Relaxed structures: amorphous Si21Sb20Te37Se22

A learned potential made each cell by melting and quenching, and DFT then relaxed it at 0 K.

A cell of the glass, with its volume free (20 Sb, 22 Se, 21 Si and 37 Te atoms), relaxed in r2SCAN+rVV10:
100
Lattice="15.041 0 0 0 15.041 0 0 0 15.041" pbc="T T T"
Sb 1.842 11.308 0.78
Te 10.429 0 1.42
Si 6.463 6.608 1.591
Se 12.76 11.727 1.646
Se 4.642 5.243 1.745
Si 0.527 6.986 1.924
Se 10.33 6.87 2.064
Te 8.669 3.166 2.225
Si 1.24 0.047 2.253
Se 13.563 8.034 2.295
Se 14.321 1.24 2.435
Te 3.405 1.312 2.511
Si 8.435 5.65 2.475
Te 3.882 11.741 2.732
Si 11.299 13.107 2.744
Te 6.848 14.579 2.735
Te 2.337 8.496 2.79
Te 0.798 4.744 2.918
Se 6.003 8.255 3.103
Si 4.192 6.832 3.368
Se 9.564 11.751 3.471
Se 1.016 13.711 4.086
Sb 4.375 14.205 4.092
Si 14.291 0.13 4.448
Si 7.955 13.086 4.404
Si 13.238 8.003 4.579
Si 8.426 3.47 4.727
Se 8.135 5.75 4.758
Se 11.125 8.865 4.824
Te 12.332 13.665 4.974
Te 6.398 11.272 5.277
Sb 0.9 6.016 5.445
Te 14.855 9.757 5.493
Te 10.702 2.756 5.627
Te 4.127 5.811 5.607
Te 6.289 2.46 5.661
Se 13.2 6.032 5.652
Sb 1.782 3.306 5.904
Se 8.907 14.198 6.167
Te 14.387 1.757 6.379
Si 7.315 0.57 6.969
Si 11.366 8.942 7.093
Te 2.928 11.546 7.135
Si 5.363 12.015 7.488
Si 13.62 9.403 7.628
Sb 2.945 8.801 7.868
Te 9.739 10.71 7.925
Te 5.259 14.5 7.94
Si 10.511 1.838 7.97
Te 6.906 7.485 8.06
Se 10.579 7.115 8.257
Te 11.734 14.673 8.334
Sb 1.142 3.82 8.639
Se 8.379 1.558 8.758
Te 14.484 7.429 8.958
Si 8.965 8.565 9.044
Te 13.76 11.503 8.986
Te 2.773 1.59 9.22
Te 3.321 5.531 9.174
Si 5.215 8.945 9.232
Se 6.146 11.066 9.42
Sb 0.807 14.568 9.379
Te 11.591 3.193 9.818
Sb 1.289 9.124 10.255
Si 12.157 0.803 10.528
Te 6.093 3.582 10.5
Te 2.451 12.989 11.056
Sb 12.697 9.94 11.198
Se 8.891 8.917 11.294
Sb 10.152 11.331 11.274
Se 4.858 8.261 11.404
Sb 6.658 14.455 11.512
Te 14.443 0.673 11.57
Sb 2.404 6.797 11.565
Te 14.971 4.936 11.69
Sb 6.847 6.23 12.147
Sb 2.319 2.292 12.174
Te 10.623 14.742 12.224
Sb 7.714 2.018 12.275
Sb 3.939 14.957 12.421
Sb 4.519 4.295 12.781
Sb 11.967 5.589 12.772
Te 14.155 11.512 13.031
Te 9.167 5.246 13.885
Te 3.868 11.07 13.875
Te 12.084 8.184 13.959
Se 10.22 11.548 13.976
Se 7.133 13.722 13.963
Si 0.027 4.743 14.191
Te 5.911 2.442 14.411
Sb 12.407 14.987 14.436
Si 12.297 12.357 14.509
Se 6.261 7.666 14.568
Se 0.704 6.9 14.679
Se 12.916 4.243 14.803
Si 9.876 7.473 14.946
Te 8.187 9.385 14.866
Sb 4.654 13.618 14.894
Te 1.652 2.997 14.98
Te 1.199 13.989 15.015

A cell of the glass, with its volume free (20 Sb, 22 Se, 21 Si and 37 Te atoms), relaxed in r2SCAN+rVV10:
100
Lattice="15.2987 0 0 0 15.2987 0 0 0 15.2987" pbc="T T T"
Sb 8.606 9.976 0.084
Te 6.02 8.978 0.516
Sb 6.513 1.614 0.593
Se 9.017 3.681 0.68
Si 0.525 4.29 0.74
Te 8.067 12.527 1.507
Se 2.729 9.332 1.749
Si 5.606 12.837 1.689
Se 6.409 5.732 1.795
Se 14.027 5.221 1.898
Te 11.062 0.604 2.019
Se 14.414 9.118 2.041
Te 4.845 15.191 2.161
Te 2.214 3.253 2.32
Sb 2.425 6.765 2.303
Sb 8.212 0.261 2.485
Se 0.752 12.399 2.494
Si 8.067 4.412 2.665
Si 15.094 7.047 2.823
Si 0.979 10.165 2.911
Te 9.974 5.731 3.648
Te 4.659 11.64 3.733
Se 7.072 8.459 3.839
Te 10.806 9.108 3.999
Te 7.363 2.511 4.071
Sb 2.057 14.116 4.087
Te 15.077 0.356 4.8
Sb 0.821 2.997 4.836
Si 8.938 7.669 4.893
Sb 4.33 7.664 5.032
Te 9.755 12.931 4.995
Te 14.003 6.936 5.112
Se 1.392 9.713 5.17
Te 13.514 11.55 5.222
Sb 6.852 10.75 5.322
Te 6.046 5.524 5.614
Si 11.13 10.943 5.651
Sb 11.329 0.712 5.813
Te 3.311 2.167 5.928
Si 14.524 9.313 5.883
Te 11.892 3.47 6.171
Te 2.304 6.163 6.46
Sb 2.719 12.838 6.693
Te 8.644 0.645 6.815
Si 4.086 4.433 6.794
Te 5.002 9.521 7.066
Si 9.002 7.504 7.278
Si 8.818 13.514 7.272
Sb 4.98 14.673 7.372
Se 6.717 12.666 7.734
Te 11.398 6.786 7.815
Si 10.73 10.541 7.907
Te 8.282 3.797 8.022
Te 12.782 0.23 8.204
Te 15.246 3.838 8.243
Se 14.523 9.196 8.215
Se 8.646 9.609 8.154
Si 12.968 2.75 8.348
Te 0.858 14.128 8.344
Si 12.283 8.978 8.74
Si 7.837 6.114 8.826
Te 10.386 12.726 9.109
Sb 4.319 4.143 9.367
Sb 6.459 2.265 9.516
Te 5.441 6.744 9.493
Sb 1.627 2.195 9.91
Te 4.477 14.826 10.142
Sb 2.496 12.781 10.211
Se 11.921 3.434 10.252
Se 9.143 0.593 10.503
Se 9.043 6.382 10.766
Sb 11.592 1.035 11.215
Te 12.035 8.798 11.244
Se 13.195 12.707 11.253
Se 15.044 1.095 11.431
Se 0.444 9.884 11.619
Sb 7.988 2.407 12.034
Si 13.635 10.581 12.026
Se 2.18 3.592 12.119
Sb 7.122 7.25 12.266
Te 3.891 9.896 12.276
Sb 1.053 13.527 12.621
Te 7.709 10.864 12.828
Si 0.962 1.982 13.174
Te 5.972 4.838 13.368
Te 6.811 0.257 13.453
Si 12.577 12.988 13.466
Te 11.104 2.392 13.642
Sb 1.655 10.892 13.744
Te 10.174 13.607 13.715
Si 5.494 10.629 14.017
Te 2.477 0.152 14.086
Te 9.257 7.02 14.274
Se 13.231 10.921 14.26
Se 14.701 2.87 14.642
Se 13.577 14.707 14.592
Si 11.399 0.213 14.872
Te 1.832 6.105 14.914
Se 4.517 12.485 14.964
Si 7.624 5.346 15.19

A cell of the glass, with its volume free (20 Sb, 22 Se, 21 Si and 37 Te atoms), relaxed in r2SCAN+rVV10:
100
Lattice="14.9991 0 0 0 14.9991 0 0 0 14.9991" pbc="T T T"
Si 10.942 7.669 0.366
Se 5.285 9.075 0.55
Se 12.141 9.556 0.843
Si 8.416 1.338 1.053
Te 3.53 4.864 1.414
Si 1.02 5.049 1.407
Se 6.941 6.158 1.458
Te 4.256 14.298 1.813
Te 0.003 7.321 1.912
Te 0.989 11.976 1.92
Se 8.169 14.302 2.013
Te 0.532 0.97 2.301
Te 12.701 3.711 2.344
Se 9.34 2.903 2.442
Si 5.914 7.961 2.438
Te 10.425 6.883 2.672
Si 0.109 3.438 2.86
Sb 5.489 11.749 2.958
Te 11.637 14.836 3.243
Si 6.306 14.939 3.191
Se 5.868 2.182 3.302
Sb 13.052 6.195 3.651
Sb 2.83 0.648 3.91
Te 7.447 9.362 3.929
Se 4.248 7.59 3.968
Sb 2.83 10.997 4.03
Si 7.831 3.022 4.123
Te 12.015 10.623 4.281
Sb 14.693 12.076 4.417
Se 7.691 5.264 4.502
Se 0.811 4.476 4.775
Sb 10.354 12.909 4.897
Sb 13.725 14.797 5.062
Te 6.17 13.404 5.177
Te 2.351 13.375 5.543
Se 4.22 4.357 5.604
Si 5.581 8.65 5.587
Se 8.33 1.83 6.034
Se 12.164 3.289 5.987
Te 0.065 8.337 6.22
Si 6.295 5.02 6.281
Te 4.604 10.545 6.817
Sb 13.348 10.529 6.872
Te 9.167 10.397 6.961
Sb 14.474 4.041 7.098
Se 11.53 6.847 7.077
Te 11.901 13.747 7.08
Se 2.361 1.65 7.214
Si 7.354 3.376 7.506
Te 6.271 7.181 7.531
Si 3.644 3.483 7.637
Si 13.768 6.661 7.576
Sb 11.006 2.475 8.16
Sb 11.235 9.089 8.391
Te 9.213 4.666 8.523
Te 7.936 14.295 8.592
Te 2.288 5.234 8.846
Sb 7.225 11.528 8.838
Te 5.556 2.722 9.135
Te 14.969 14.707 9.083
Te 4.099 13.047 9.32
Se 2.087 9.717 9.625
Sb 2.475 0.841 9.716
Te 12.939 3.612 9.899
Te 14.019 7.102 10.148
Te 13.51 11.246 10.144
Si 2.462 11.787 10.648
Si 0.115 9.325 10.669
Si 0.326 12.888 10.771
Te 11.512 14.581 10.846
Sb 1.474 3.457 10.906
Te 9.141 11.372 10.996
Se 8.433 2.231 11.213
Sb 8.691 14.494 11.308
Te 5.612 9.447 11.578
Se 9.238 7.837 11.884
Sb 12.076 1.989 12.091
Sb 10.422 5.52 12.086
Sb 5.775 6.68 12.326
Te 3.806 3.104 12.531
Si 7.279 11.037 12.702
Si 14.869 13.789 12.894
Se 3.255 6.972 12.995
Te 5.774 13.008 13.095
Te 14.585 1.291 13.162
Te 0.365 9.394 13.191
Sb 3.307 11.475 13.161
Si 8.477 2.506 13.422
Sb 12.643 10.273 13.393
Te 2.278 14.11 13.601
Se 8.782 4.704 13.948
Te 12.439 6.316 13.864
Si 2.889 4.938 13.963
Si 8.966 8.272 14.138
Se 0.618 4.736 14.154
Se 10.024 1.107 14.453
Te 13.136 12.841 14.457
Si 6.759 7.529 14.617
Se 6.658 1.999 14.739
Te 8.85 10.738 14.673

A cell of the glass, with its volume free (20 Sb, 22 Se, 21 Si and 37 Te atoms), relaxed in r2SCAN+rVV10:
100
Lattice="15.1162 0 0 0 15.1162 0 0 0 15.1162" pbc="T T T"
Sb 9.065 4.424 0.109
Sb 5.798 8.042 0.114
Te 11.707 5.529 0.233
Si 11.744 14.587 0.231
Se 10.757 1.54 0.337
Si 14.942 0.692 0.395
Te 1.028 11.986 0.496
Se 14.257 2.859 0.699
Te 13.705 8.847 1.054
Si 6.583 0.519 1.53
Te 4.667 10.231 1.54
Se 5.383 13.686 1.565
Te 12.388 13.323 2.268
Te 8.506 9.486 2.408
Se 5.477 2.29 2.469
Te 7.783 5.188 2.489
Te 2.22 7.964 2.572
Sb 14.983 14.381 2.622
Si 15.004 3.275 2.83
Se 8.353 0.293 2.983
Se 2.131 3.768 2.982
Sb 9.692 7.06 3.265
Te 14.088 5.577 3.393
Si 6.233 9.763 3.437
Se 2.867 12.622 3.552
Si 1.462 5.823 3.727
Si 5.061 13.261 3.81
Si 6.703 1.337 4.166
Te 14.852 10.621 4.268
Te 14.399 1.436 4.402
Se 5.689 7.863 4.627
Se 6.474 11.689 4.723
Si 3.397 8.036 4.806
Te 11.209 3.879 4.939
Se 5.205 15.04 5.241
Si 1.809 11.63 5.348
Te 10.719 11.33 5.442
Te 10.604 0.093 5.727
Se 2.536 6.131 5.743
Sb 13.31 12.526 5.749
Se 7.363 2.756 5.787
Te 8.838 7.178 5.952
Si 9.648 2.325 6.158
Si 10.819 5.768 6.557
Te 3.071 9.855 6.565
Se 14.775 4.185 6.811
Se 12.623 7.159 6.778
Se 1.334 13.352 6.783
Te 2.864 2.071 7.288
Sb 8.031 14.123 7.593
Si 9.81 12.175 7.694
Sb 5.317 12.756 7.748
Si 13.897 5.804 8.126
Te 13.48 10.917 8.131
Te 12.694 14.952 8.283
Se 9.557 2.664 8.428
Te 4.74 5.652 8.508
Si 10.382 4.777 8.649
Sb 0.607 2.848 8.836
Te 8.769 10.172 8.831
Sb 5.018 2.824 8.904
Si 11.726 12.712 8.939
Sb 0.821 12.142 9.094
Se 0.274 7.142 9.151
Te 4.941 10.664 9.645
Te 8.446 6.07 9.693
Te 4.236 14.425 9.799
Te 12.519 4.63 9.971
Sb 1.82 5.167 10.236
Te 11.78 8.438 10.231
Te 14.765 14.389 10.244
Sb 7.637 0.045 10.357
Si 10.158 10.273 10.918
Sb 5.454 6.612 11.071
Te 3.405 2.596 11.229
Si 5.274 12.598 11.213
Te 11.298 12.469 11.385
Te 3.124 8.158 11.476
Te 10.045 1.073 11.624
Se 7.49 12.958 11.732
Sb 9.88 6.615 12.024
Sb 13.665 7.603 12.182
Te 15.034 10.052 12.301
Te 0.49 4.607 12.736
Si 9.165 9.052 12.657
Sb 4.986 4.295 12.814
Te 6.769 9.682 13.108
Sb 1.699 13.339 13.225
Te 4.246 12.226 13.488
Se 7.813 6.001 13.638
Se 13.558 14.83 13.922
Si 9.381 0.454 13.955
Te 6.959 1.09 14.224
Sb 2.965 7.916 14.233
Sb 2.701 5.015 14.412
Si 12.18 7.863 14.419
Te 2.13 0.732 14.504
Se 10.529 9.477 14.477
Se 9.95 13.406 14.54
Sb 13.663 11.181 14.566

A cell of the glass, with its volume free (20 Sb, 22 Se, 21 Si and 37 Te atoms), relaxed in r2SCAN+rVV10:
100
Lattice="15.0279 0 0 0 15.0279 0 0 0 15.0279" pbc="T T T"
Te 5.837 3.507 0.049
Se 2.921 0.804 0.506
Te 4.942 12.363 0.512
Se 10.107 3.74 0.933
Se 10.498 7.716 0.928
Si 12.631 0.899 1
Te 6.638 8.691 0.957
Te 14.329 14.012 1.013
Se 10.416 0.254 1.118
Te 14.382 7.489 1.374
Si 12.567 12.252 1.363
Sb 3.454 6.404 1.939
Si 10.275 5.765 2.024
Te 8.78 11.745 2.119
Se 2.017 4.198 2.324
Si 10.721 13.329 2.283
Si 6.532 2.79 2.365
Te 6.258 0.3 2.608
Si 3.721 0.717 2.657
Se 13.538 2.005 2.826
Si 8.711 3.491 2.758
Si 1.329 7.635 2.926
Se 12.989 10.67 3.001
Se 8.273 5.73 3.12
Se 12.112 5.592 3.378
Se 1.655 9.888 3.366
Si 3.396 2.88 3.625
Te 5.154 10.987 3.582
Te 2.403 14.085 3.914
Si 12.151 3.372 4.038
Se 5.425 3.907 4.012
Se 11.385 13.908 4.386
Te 9.903 2.386 4.662
Sb 10.57 8.466 4.746
Te 7.724 8.688 4.704
Sb 7.804 11.461 4.808
Si 3.366 9.764 4.885
Si 12.416 11.913 4.852
Sb 0.903 6.261 5.102
Te 3.57 7.316 5.61
Te 2.331 2.692 5.885
Te 14.654 12.24 5.904
Te 13.542 3.413 6.101
Te 13.956 8.004 6.058
Te 6.003 14.762 6.307
Te 10.074 6.175 6.4
Te 10.791 10.7 6.418
Sb 2.992 0.024 6.601
Se 2.831 11.065 6.685
Te 6.996 4.053 7.408
Sb 5.282 11.275 7.476
Sb 12.742 5.799 7.596
Se 11.903 14.153 7.84
Sb 5.686 8.379 7.899
Si 14.066 13.365 8.099
Sb 6.686 1.293 8.449
Te 0.62 0.095 8.719
Si 9.354 7.068 8.736
Sb 4.114 4.345 8.898
Te 8.204 9.269 8.899
Te 0.403 9.757 9.052
Te 3.993 1.533 9.439
Te 10.939 3.712 9.409
Te 8.581 13.284 9.502
Se 11.352 7.595 9.726
Sb 8.332 4.848 9.794
Si 14.009 11.689 9.791
Si 11.08 13.268 9.762
Te 3.844 8.007 10.007
Te 4.352 12.169 9.981
Se 11.805 11.128 10.156
Se 14.042 5.767 10.64
Si 11.83 5.608 10.89
Sb 2.433 10.289 10.939
Te 2.169 4.932 11.079
Sb 0.048 2.945 11.187
Se 11.382 14.661 11.552
Sb 4.873 4.118 11.655
Se 14.921 12.531 11.745
Si 9.102 14.471 11.705
Te 7.97 1.668 11.922
Te 6.289 6.594 12.092
Sb 7.346 10.923 12.169
Te 1.222 0.806 12.578
Se 14.659 8.708 12.635
Te 9.235 8.927 12.656
Se 11.062 5.745 12.975
Si 14.389 10.911 13.312
Sb 8.331 5.159 13.596
Te 8.431 13.063 13.717
Sb 4.427 14.551 13.829
Sb 5.199 10.008 13.929
Se 12.615 2.065 14.085
Sb 0.07 2.885 14.055
Te 2.787 7.07 14.296
Te 12.033 11.042 14.256
Sb 6.967 0.822 14.514
Si 0.776 8.563 14.633
Si 8.523 7.594 14.686
Te 1.205 11.053 15.005

A cell of the glass, with its volume free (20 Sb, 22 Se, 21 Si and 37 Te atoms), relaxed in r2SCAN+rVV10:
100
Lattice="14.99 0 0 0 14.99 0 0 0 14.99" pbc="T T T"
Se 4.498 9.629 0.021
Te 8.473 14.181 0.028
Se 1.942 7.653 0.069
Si 6.691 10.23 0.055
Si 6.582 6.468 0.228
Te 14.31 3.224 0.32
Se 7.929 8.305 0.443
Se 3.653 2.452 0.604
Te 11.364 11.799 0.743
Te 0.439 14.31 0.867
Si 3.388 4.629 1.21
Te 11.457 0.824 1.45
Se 13.616 6.931 1.518
Te 9.923 4.86 1.653
Sb 6.819 11.92 2.025
Si 14.524 4.951 2.214
Te 2.167 11.079 2.241
Te 5.357 5.795 2.336
Si 9.44 11.63 2.39
Sb 14.016 1.23 2.576
Sb 13.411 11.856 2.707
Si 1.878 13.481 2.742
Se 1.765 4.784 2.885
Se 3.929 14.57 2.888
Se 9.612 9.483 3.151
Te 6.021 9.822 3.805
Te 8.271 0.204 3.94
Sb 10.162 2.461 3.943
Te 13.228 4.059 4.128
Si 9.863 13.254 4.061
Te 12.318 13.956 4.337
Sb 3.628 11.023 4.75
Te 13.141 9.938 4.846
Se 0.787 13.525 4.779
Si 4.216 0.1 5.101
Te 4.816 2.578 5.116
Si 10.65 9.879 5.125
Te 2.085 8.708 5.206
Se 8.501 4.028 5.408
Si 2.105 14.84 6.089
Te 5.897 6.812 6.206
Te 9.958 7.726 6.214
Te 9.619 11.963 6.222
Se 1.079 1.897 6.252
Se 11.285 1.863 6.343
Te 5.941 13.673 6.293
Te 13.423 6.648 6.448
Se 2.354 5.182 6.841
Si 2.996 2.99 6.861
Sb 7.542 9.007 6.954
Si 9.471 2.952 7.126
Se 4.526 10.401 7.637
Sb 2.431 8.845 7.98
Se 2.091 13.597 7.995
Sb 6.199 3.458 8.21
Se 8.054 1.583 8.31
Sb 4.125 6.413 8.333
Sb 13.117 4.581 8.396
Sb 13.939 8.512 8.49
Sb 4.498 12.883 8.605
Te 10.201 4.929 8.684
Te 11.646 10.274 8.841
Te 3.905 2.064 9.042
Te 11.179 0.107 9.313
Sb 13.793 13.001 9.265
Te 7.968 8.16 9.67
Se 8.619 12.14 9.699
Te 0.083 0.46 9.966
Se 0.714 11.223 9.966
Si 9.496 10.032 10.217
Te 13.649 6.472 10.398
Te 6.703 4.517 10.838
Si 10.142 13.397 10.938
Si 12.902 0.862 11.078
Sb 9.762 3.502 11.166
Te 5.508 10.579 11.293
Sb 6.538 0.292 11.52
Te 12.694 3.311 11.564
Sb 12.35 12.141 11.642
Se 2.474 8.648 11.655
Si 0.864 10.255 12.021
Te 2.261 4.435 12.395
Te 3.005 0.305 12.549
Si 6.095 2.683 12.524
Sb 9.284 0.277 12.591
Te 9.765 9.871 12.693
Te 9.816 5.864 12.762
Si 3.716 10.167 12.927
Sb 7.496 11.686 13.011
Te 13.727 9.341 13.09
Te 12.743 14.504 13.2
Si 3.799 2.575 13.278
Se 5.216 6.429 13.386
Se 2.016 11.63 13.444
Te 5.453 14.452 13.976
Sb 14.68 6.826 14.123
Si 3.158 5.894 14.264
Se 7.526 2.852 14.378
Si 8.328 4.984 14.654
Sb 11.444 3.185 14.842
